Relaxed structures from a DFT study of S on N's site in BN (F-43m)

They can include metastable forms, forms that only their symmetry keeps from distorting, and reference structures, such as a clean host or a free molecule. Many lattices were held, and may come from another functional. Learned potentials proposed many of the starting structures, and made any amorphous part.

A supercell with the defect (108 B, 107 N and 1 S atoms, charge +1), relaxed in r2SCAN:
216
Lattice="0 10.8294 0 -10.8294 0 0 0 0 10.8294" pbc="T T T"
B -7.197 0.003 0.002
B -3.616 0.004 0.003
B -9.022 1.828 0.002
B -5.41 1.81 0.001
B -1.834 1.834 0.006
B -7.214 3.614 0.001
B -3.615 3.616 0.001
B -0.003 3.616 0.003
B -9.021 5.409 0.003
B -5.409 5.409 0.001
B -1.81 5.41 0.001
B -7.191 7.191 0.006
B -3.614 7.215 0.001
B -0.002 7.197 0.002
B -5.409 9.021 0.003
B -1.827 9.022 0.002
B -0.128 0.128 0.127
B -8.897 8.897 0.127
N -9.935 0.936 0.935
N -6.314 0.904 0.903
N -2.717 0.909 0.908
N -8.121 2.71 0.903
N -4.514 2.71 0.904
N -0.909 2.717 0.908
N -9.927 4.512 0.904
N -6.315 4.511 0.904
N -2.71 4.514 0.904
N -8.116 6.307 0.908
N -4.511 6.315 0.904
N -0.904 6.314 0.903
N -9.919 8.089 0.935
N -6.307 8.116 0.908
N -2.71 8.121 0.903
N -8.089 9.919 0.935
N -4.512 9.927 0.904
N -0.936 9.935 0.935
B -9.022 0.003 1.827
B -5.41 0.001 1.81
B -1.834 0.007 1.833
B -7.217 1.807 1.807
B -3.616 1.811 1.81
B -0.006 1.834 1.833
B -9.023 3.614 1.809
B -5.414 3.611 1.807
B -1.81 3.616 1.81
B -7.214 5.409 1.81
B -3.61 5.414 1.807
B -0.001 5.41 1.81
B -9.017 7.191 1.833
B -5.409 7.214 1.81
B -1.807 7.217 1.807
B -7.19 9.018 1.833
B -3.614 9.023 1.81
B -0.002 9.022 1.827
N -8.121 0.904 2.71
N -4.514 0.905 2.71
N -0.909 0.909 2.717
N -9.928 2.718 2.718
N -6.317 2.707 2.707
N -2.71 2.71 2.71
N -8.12 4.511 2.71
N -4.512 4.512 2.708
N -0.904 4.514 2.71
N -9.926 6.306 2.718
N -6.314 6.314 2.71
N -2.707 6.317 2.707
N -8.116 8.116 2.717
N -4.511 8.12 2.71
N -0.904 8.121 2.71
N -9.927 9.927 2.712
N -6.306 9.926 2.718
N -2.718 9.928 2.718
B -7.214 0.001 3.614
B -3.615 0.002 3.615
B -0.003 0.004 3.615
B -9.023 1.81 3.614
B -5.414 1.807 3.61
B -1.81 1.811 3.615
B -7.217 3.611 3.61
B -3.611 3.612 3.611
B -0.001 3.615 3.615
B -9.023 5.409 3.615
B -5.413 5.413 3.611
B -1.807 5.414 3.61
B -7.214 7.214 3.615
B -3.61 7.217 3.61
B -0.001 7.215 3.614
B -9.021 9.021 3.615
B -5.409 9.023 3.615
B -1.81 9.023 3.614
N -9.927 0.904 4.512
N -6.315 0.905 4.51
N -2.71 0.904 4.513
N -8.12 2.71 4.51
N -4.512 2.709 4.512
N -0.904 2.71 4.513
N -9.927 4.512 4.512
N -6.316 4.512 4.512
N -2.708 4.512 4.512
N -8.12 6.315 4.513
N -4.512 6.316 4.512
N -0.904 6.315 4.51
N -9.927 8.12 4.512
N -6.315 8.12 4.513
N -2.71 8.12 4.51
N -8.12 9.927 4.512
N -4.512 9.927 4.512
N -0.904 9.927 4.512
B -9.021 0.004 5.408
B -5.409 0.002 5.409
B -1.81 0.001 5.41
B -7.214 1.811 5.408
B -3.61 1.807 5.414
B -0.001 1.81 5.41
B -9.022 3.616 5.409
B -5.413 3.612 5.413
B -1.807 3.611 5.414
B -7.217 5.414 5.414
B -3.611 5.413 5.413
B -0.001 5.409 5.409
B -9.023 7.215 5.41
B -5.414 7.217 5.414
B -1.81 7.214 5.408
B -7.214 9.023 5.41
B -3.615 9.023 5.409
B -0.004 9.021 5.408
N -8.116 0.909 6.307
N -4.511 0.905 6.314
N -0.904 0.904 6.314
N -9.926 2.718 6.306
N -6.314 2.71 6.314
N -2.707 2.707 6.317
N -8.12 4.514 6.314
N -4.512 4.512 6.316
N -0.904 4.511 6.314
N -9.928 6.306 6.306
N -6.317 6.317 6.317
N -2.71 6.314 6.314
N -8.121 8.121 6.314
N -4.514 8.12 6.314
N -0.909 8.116 6.307
N -9.927 9.927 6.312
N -6.306 9.928 6.306
N -2.718 9.926 6.306
B -7.19 0.007 7.19
B -3.614 0.001 7.214
B -0.002 0.003 7.196
B -9.017 1.834 7.19
B -5.408 1.811 7.214
B -1.807 1.807 7.217
B -7.214 3.616 7.214
B -3.61 3.611 7.217
B -0.001 3.614 7.214
B -9.023 5.41 7.214
B -5.414 5.414 7.217
B -1.81 5.409 7.214
B -7.217 7.217 7.217
B -3.616 7.214 7.214
B -0.006 7.191 7.19
B -9.022 9.022 7.196
B -5.41 9.023 7.214
B -1.834 9.018 7.19
N -9.919 0.936 8.088
N -6.307 0.909 8.115
N -2.71 0.904 8.12
N -8.116 2.717 8.115
N -4.511 2.71 8.12
N -0.904 2.71 8.12
N -9.927 4.512 8.12
N -6.315 4.514 8.12
N -2.71 4.511 8.12
N -8.121 6.314 8.121
N -4.514 6.315 8.12
N -0.909 6.307 8.115
N -9.935 8.089 8.089
N -6.314 8.121 8.121
N -2.717 8.116 8.115
N -8.089 9.935 8.088
N -4.512 9.927 8.12
N -0.936 9.919 8.089
B -8.896 0.128 8.896
B -0.128 8.897 8.896
B -5.409 0.004 9.02
B -1.827 0.003 9.021
B -7.19 1.834 9.017
B -3.614 1.81 9.023
B -0.002 1.828 9.021
B -9.021 3.616 9.02
B -5.409 3.616 9.022
B -1.81 3.614 9.023
B -7.214 5.41 9.023
B -3.615 5.409 9.022
B -0.003 5.409 9.02
B -9.022 7.197 9.021
B -5.41 7.215 9.023
B -1.834 7.191 9.017
B -7.197 9.022 9.022
B -3.616 9.021 9.02
N -8.089 0.936 9.919
N -4.512 0.904 9.927
N -0.936 0.936 9.934
N -9.927 2.712 9.927
N -6.306 2.718 9.926
N -2.718 2.718 9.928
N -8.12 4.512 9.927
N -4.512 4.512 9.927
N -0.904 4.512 9.927
N -9.927 6.313 9.927
N -6.307 6.306 9.928
N -2.718 6.306 9.926
N -8.089 8.089 9.935
N -4.512 8.12 9.927
N -0.936 8.089 9.919
S -9.927 9.927 9.926
N -6.312 9.927 9.927
N -2.712 9.927 9.927
